Relaxed structures: C2/m Gd3BiO3(100) on P-4m2 InGaAs2(100) [zincblende (110)]

1 cell of Gd3BiO3(100) on 2 of InGaAs2(100), with [010] along [010]; the film is strained by +4.9% and +0.5% in the plane and −3.0% along its normal. The learned potential PET-MAD placed the film on the substrate, for up to three pairs of terminations. DFT then relaxed up to 6 Å on each side of the interface, with the rest of the substrate held and the rest of the film rigid, and the same atoms of each slab alone.

The interface (24 As, 8 Bi, 12 Ga, 24 Gd, 12 In and 24 O atoms), relaxed in r2SCAN+rVV10:
104
Lattice="4.1287 0 0 0 11.8581 0 0 0 60.48" pbc="T T F"
As 4.125 1.472 7.407
As 4.125 7.401 7.407
Ga 2.061 2.571 8.176
Ga 2.061 8.5 8.176
In 0.001 0.029 9.642
In 0.001 5.958 9.642
As 2.063 4.346 9.837
As 2.063 10.274 9.837
As 0.002 1.565 11.813
As 0.002 7.494 11.813
Ga 2.066 2.944 11.878
Ga 2.066 8.873 11.878
In 0 0 13.914
As 2.064 4.327 13.914
In 0 5.929 13.914
As 2.064 10.256 13.914
As 0 1.602 15.978
Ga 2.064 2.965 15.978
As 0 7.531 15.978
Ga 2.064 8.893 15.978
In 0 0 18.042
As 2.064 4.327 18.042
In 0 5.929 18.042
As 2.064 10.256 18.042
As 0 1.602 20.107
Ga 2.064 2.965 20.107
As 0 7.531 20.107
Ga 2.064 8.893 20.107
In 0 0 22.171
As 2.064 4.327 22.171
In 0 5.929 22.171
As 2.064 10.256 22.171
As 0 1.602 24.236
Ga 2.064 2.965 24.236
As 0 7.531 24.236
Ga 2.064 8.893 24.236
As 2.048 4.375 26.259
As 2.066 10.238 26.299
In 0.007 11.829 26.282
In 4.106 5.987 26.353
As 0.085 1.63 28.294
Ga 2.175 2.996 28.278
Ga 1.987 8.965 28.417
As 4.062 7.577 28.474
In 3.86 0.038 30.294
As 2.107 4.146 30.378
In 0.06 5.811 30.414
As 1.874 10.243 30.555
O 3.564 1.03 32.287
Gd 3.484 3.334 32.935
Bi 1.165 6.51 33.008
Gd 3.313 9.045 33.073
Gd 1.462 0.454 33.226
O 1.21 10.031 33.587
O 1.416 2.668 33.663
O 3.407 4.065 35.072
O 3.286 8.609 35.399
Gd 3.374 6.25 35.546
Gd 1.352 3.326 35.842
Gd 1.246 9.64 35.79
Bi 3.377 0.408 35.872
O 1.288 5.85 36.487
O 1.285 9.733 38.032
Gd 1.283 0.231 38.611
Bi 3.347 3.296 38.604
Gd 1.285 5.903 38.732
O 3.347 6.931 39.038
Gd 3.347 9.287 39.034
O 3.349 11.43 39.428
O 1.284 0.981 40.741
Gd 1.284 3.123 41.126
O 1.285 5.476 41.118
Gd 3.347 6.505 41.428
Gd 3.346 0.324 41.557
Bi 1.288 9.118 41.554
O 3.348 2.681 42.13
O 3.349 6.558 43.65
Bi 1.282 0.121 44.222
Gd 3.348 8.914 44.229
Gd 3.349 2.728 44.35
O 1.282 3.757 44.656
Gd 1.283 6.112 44.652
O 1.285 8.255 45.046
O 3.348 9.664 46.359
O 3.349 2.301 46.736
Gd 3.348 11.807 46.744
Gd 1.283 3.331 47.046
Bi 3.352 5.943 47.172
Gd 1.282 9.007 47.175
O 1.284 11.364 47.748
O 1.285 3.387 49.271
Gd 1.283 5.822 49.788
Bi 3.349 8.812 49.822
Gd 1.283 11.325 49.961
Gd 3.346 2.966 50.251
O 3.346 0.578 50.404
O 3.349 5.13 50.569
O 1.282 6.472 51.97
O 1.284 11.03 52.299
Gd 1.284 8.655 52.419
Gd 3.346 0.262 52.578
Gd 3.346 5.893 52.616
Bi 1.289 2.841 53.016
O 3.349 8.059 53.175

The strained slab of C2/m Gd3BiO3(100) alone (8 Bi, 24 Gd and 24 O atoms), relaxed in r2SCAN+rVV10:
56
Lattice="4.1287 0 0 0 11.8581 0 0 0 33.6" pbc="T T F"
O 3.345 1.198 6.373
Bi 1.281 6.34 6.755
Gd 3.346 3.402 6.973
Gd 1.281 0.544 7.141
Gd 3.346 8.837 7.06
O 1.281 9.986 7.308
O 1.281 2.737 7.645
O 3.345 4.045 9.073
O 3.346 8.611 9.275
Gd 3.346 6.233 9.439
Gd 1.282 9.712 9.666
Bi 3.346 0.38 9.795
Gd 1.281 3.343 9.84
O 1.281 5.776 10.415
O 1.282 9.69 11.941
Gd 1.281 0.187 12.52
Bi 3.344 3.252 12.513
Gd 1.282 5.859 12.641
O 3.344 6.888 12.947
Gd 3.345 9.243 12.943
O 3.347 11.387 13.337
O 1.281 0.937 14.65
Gd 1.281 3.08 15.035
O 1.282 5.432 15.027
Gd 3.345 6.462 15.337
Gd 3.343 0.281 15.466
Bi 1.285 9.074 15.463
O 3.346 2.637 16.039
O 3.347 6.515 17.558
Bi 1.28 0.077 18.131
Gd 3.345 8.87 18.138
Gd 3.347 2.684 18.259
O 1.28 3.713 18.565
Gd 1.281 6.068 18.561
O 1.282 8.212 18.955
O 3.346 9.62 20.268
O 3.347 2.257 20.645
Gd 3.346 11.763 20.653
Gd 1.28 3.287 20.955
Bi 3.349 5.899 21.081
Gd 1.279 8.964 21.084
O 1.281 11.32 21.657
O 1.282 3.343 23.18
Gd 1.281 5.778 23.697
Bi 3.346 8.769 23.73
Gd 1.28 11.282 23.87
Gd 3.343 2.922 24.16
O 3.344 0.535 24.313
O 3.347 5.086 24.478
O 1.28 6.428 25.879
O 1.282 10.986 26.207
Gd 1.281 8.611 26.328
Gd 3.344 0.218 26.486
Gd 3.344 5.849 26.525
Bi 1.287 2.798 26.925
O 3.346 8.015 27.084

The interface (24 As, 8 Bi, 12 Ga, 24 Gd, 12 In and 24 O atoms), relaxed in r2SCAN+rVV10:
104
Lattice="4.1287 0 0 0 11.8581 0 0 0 60.48" pbc="T T F"
As 2.058 4.101 7.499
As 2.058 10.031 7.499
In 4.123 5.509 8.138
In 4.123 11.438 8.138
As 0 1.605 9.746
Ga 2.066 2.978 9.699
As 0 7.534 9.746
Ga 2.066 8.907 9.699
As 2.065 4.307 11.815
In 0.001 5.923 11.838
As 2.065 10.236 11.815
In 0.001 11.852 11.838
As 0 1.602 13.887
Ga 2.064 2.965 13.887
As 0 7.531 13.887
Ga 2.064 8.893 13.887
In 0 0 15.952
As 2.064 4.327 15.952
In 0 5.929 15.952
As 2.064 10.256 15.952
As 0 1.602 18.016
Ga 2.064 2.965 18.016
As 0 7.531 18.016
Ga 2.064 8.893 18.016
In 0 0 20.08
As 2.064 4.327 20.08
In 0 5.929 20.08
As 2.064 10.256 20.08
As 0 1.602 22.145
Ga 2.064 2.965 22.145
As 0 7.531 22.145
Ga 2.064 8.893 22.145
In 0 0 24.209
As 2.064 4.327 24.209
In 0 5.929 24.209
As 2.064 10.256 24.209
Ga 2.081 2.918 26.248
As 4.096 7.569 26.246
As 0.017 1.563 26.299
Ga 2.03 8.933 26.292
In 0.077 5.916 28.246
As 2.117 4.332 28.254
In 4.085 0.027 28.428
As 2.038 10.272 28.399
Ga 1.725 3.065 30.305
Ga 2.2 8.714 30.321
As 0.114 7.318 30.382
As 3.921 1.613 30.557
O 1.463 4.025 32.026
Gd 1.322 6.298 32.843
Bi 2.983 9.511 32.845
Gd 1.034 0.17 32.992
Gd 3.426 3.398 33.051
O 3.045 1.145 33.498
O 3.382 5.611 33.539
O 1.209 7.026 34.969
O 1.023 11.574 35.308
Gd 1.142 9.215 35.417
Gd 3.112 0.753 35.684
Bi 1.151 3.384 35.733
Gd 3.285 6.276 35.729
O 3.19 8.821 36.366
O 3.176 0.847 37.914
Gd 3.174 3.203 38.494
Bi 1.109 6.268 38.487
Gd 3.176 8.875 38.615
Gd 1.11 0.401 38.917
O 1.109 9.904 38.921
O 1.112 2.544 39.311
O 3.175 3.953 40.624
Gd 3.175 6.096 41.009
O 3.176 8.448 41
Gd 1.109 9.478 41.31
Bi 3.179 0.232 41.437
Gd 1.108 3.296 41.44
O 1.11 5.653 42.013
O 1.112 9.53 43.532
Gd 1.11 0.028 44.112
Bi 3.173 3.093 44.105
Gd 1.111 5.7 44.233
O 3.173 6.729 44.539
Gd 3.174 9.084 44.535
O 3.176 11.228 44.929
O 1.11 0.778 46.242
Gd 1.111 2.921 46.627
O 1.111 5.273 46.618
Gd 3.174 6.303 46.928
Gd 3.172 0.122 47.058
Bi 1.114 8.915 47.055
O 3.175 2.478 47.631
O 3.176 6.359 49.154
Gd 3.174 8.794 49.671
Bi 1.111 11.784 49.704
Gd 3.174 2.439 49.844
Gd 1.108 5.938 50.133
O 1.109 3.551 50.287
O 1.111 8.102 50.452
O 3.173 9.444 51.853
O 3.175 2.144 52.181
Gd 3.175 11.627 52.302
Gd 1.108 3.234 52.46
Gd 1.108 8.865 52.499
Bi 3.18 5.814 52.898
O 1.111 11.031 53.058
